Relaxed structures: P63/mmc AuSn(10-10) on C2/c CaAl4O7(100)

2 cells of AuSn(10-10) on 1 of CaAl4O7(100), with [0001] along [001]; the film is strained by +2.2% and −2.6% in the plane and −0.2% along its normal. The learned potential PET-MAD placed the film on the substrate, for up to three pairs of terminations. DFT then relaxed up to 6 Å on each side of the interface, with the rest of the substrate held and the rest of the film rigid, and the same atoms of each slab alone.

The interface (24 Al, 16 Au, 6 Ca, 42 O and 16 Sn atoms), relaxed in r2SCAN+rVV10:
104
Lattice="5.441 0 0 0 8.8619 0 0 0 46.08" pbc="T T F"
O 3.194 8.642 6.719
Ca 4.058 6.538 7.133
O 3.003 4.479 7.539
O 4.976 2.255 7.604
Al 4.218 0.773 7.79
O 0.117 5.064 7.77
Al 1.886 8.493 7.981
Al 4.449 3.763 8.192
Al 1.705 5.212 8.396
O 2.229 6.866 8.408
O 0.091 8.486 8.438
O 2.783 0.875 8.876
O 4.25 3.864 10.031
O 1.527 4.707 10.083
Al 0.106 8.076 10.327
Al 2.832 0.796 10.613
O 4.891 6.548 10.829
Al 5.406 4.893 10.937
O 4.463 0.391 11.046
Al 2.738 3.845 11.01
O 1.686 8.389 11.013
O 2.262 2.237 11.329
Ca 0.402 1.705 12.464
O 0.402 4.14 12.464
O 3.123 4.722 12.464
Ca 3.123 7.157 12.464
O 1.822 0.466 13.876
O 4.116 2.263 13.924
Al 3.604 3.909 13.942
Al 0.884 4.953 13.942
O 1.395 6.599 13.924
O 4.542 8.396 13.876
Al 3.436 0.766 14.47
Al 0.715 8.095 14.47
O 2.036 3.926 14.833
O 4.756 4.936 14.833
O 3.329 0.505 16.238
O 0.608 8.357 16.238
Al 1.929 3.664 16.601
Al 4.649 5.197 16.601
Al 1.76 0.522 17.13
O 1.249 2.168 17.147
O 3.97 6.694 17.147
Al 4.481 8.34 17.13
O 3.543 3.965 17.196
O 0.822 4.897 17.196
O 4.962 0.291 18.607
Ca 4.962 2.726 18.607
Ca 2.242 6.136 18.607
O 2.242 8.571 18.607
O 3.148 2.187 19.834
O 0.906 4.009 20.011
Al 2.661 0.565 20.065
O 3.665 4.918 20.051
Al 5.42 8.378 20.118
O 0.48 6.722 20.172
Al 2.537 3.645 20.493
Al 5.263 5.205 20.707
O 1.145 0.523 21.049
O 3.854 8.524 20.99
O 2.531 3.638 22.24
O 5.224 4.822 22.539
Al 3.667 8.066 22.688
O 3.043 6.47 22.829
Al 0.938 0.682 22.863
Al 3.471 4.838 23.166
Al 1.044 3.699 23.263
O 5.267 8.253 23.318
O 0.35 2.175 23.43
O 2.44 0.088 23.573
Ca 1.252 6.808 24.219
O 2.038 4.632 24.421
Sn 3.765 0.436 25.86
Sn 3.812 4.768 26.044
Au 5.225 2.569 27.132
Au 2.494 7.04 27.126
Au 5.212 7.074 27.086
Au 2.486 2.586 27.202
Sn 1.14 0.376 28.265
Sn 1.138 4.82 28.25
Sn 3.869 6.97 29.649
Sn 3.873 2.528 29.674
Au 2.48 0.321 30.818
Au 5.218 0.313 30.836
Au 5.209 4.744 30.833
Au 2.476 4.765 30.793
Sn 1.115 2.535 32.035
Sn 1.115 6.966 32.035
Sn 3.836 0.317 33.332
Sn 3.836 4.748 33.332
Au 2.478 2.534 34.557
Au 5.199 2.534 34.557
Au 2.478 6.965 34.557
Au 5.199 6.965 34.557
Sn 1.116 0.319 35.68
Sn 1.116 4.75 35.68
Sn 3.841 2.538 37.126
Sn 3.841 6.968 37.126
Au 2.482 0.324 38.202
Au 5.191 0.321 38.207
Au 2.482 4.755 38.202
Au 5.191 4.752 38.207
Sn 1.118 2.539 39.329
Sn 1.118 6.97 39.329

The strained slab of P63/mmc AuSn(10-10) alone (16 Au and 16 Sn atoms), relaxed in r2SCAN+rVV10:
32
Lattice="5.441 0 0 0 8.8619 0 0 0 26.88" pbc="T T F"
Sn 3.1 0.183 6.755
Sn 3.1 4.614 6.755
Au 1.734 2.398 7.908
Au 4.466 2.399 7.909
Au 1.734 6.829 7.908
Au 4.466 6.83 7.909
Sn 0.38 0.183 8.992
Sn 0.38 4.614 8.992
Sn 3.099 2.392 10.412
Sn 3.099 6.823 10.412
Au 1.73 0.177 11.571
Au 4.468 0.177 11.569
Au 1.73 4.608 11.571
Au 4.468 4.608 11.569
Sn 0.377 2.392 12.782
Sn 0.377 6.823 12.782
Sn 3.099 0.174 14.078
Sn 3.099 4.605 14.078
Au 1.74 2.391 15.304
Au 4.462 2.39 15.303
Au 1.74 6.822 15.304
Au 4.462 6.822 15.303
Sn 0.379 0.176 16.426
Sn 0.379 4.607 16.426
Sn 3.103 2.394 17.872
Sn 3.103 6.825 17.872
Au 1.745 0.181 18.949
Au 1.745 4.612 18.949
Au 4.454 0.178 18.953
Au 4.454 4.609 18.953
Sn 0.38 2.396 20.076
Sn 0.38 6.827 20.076
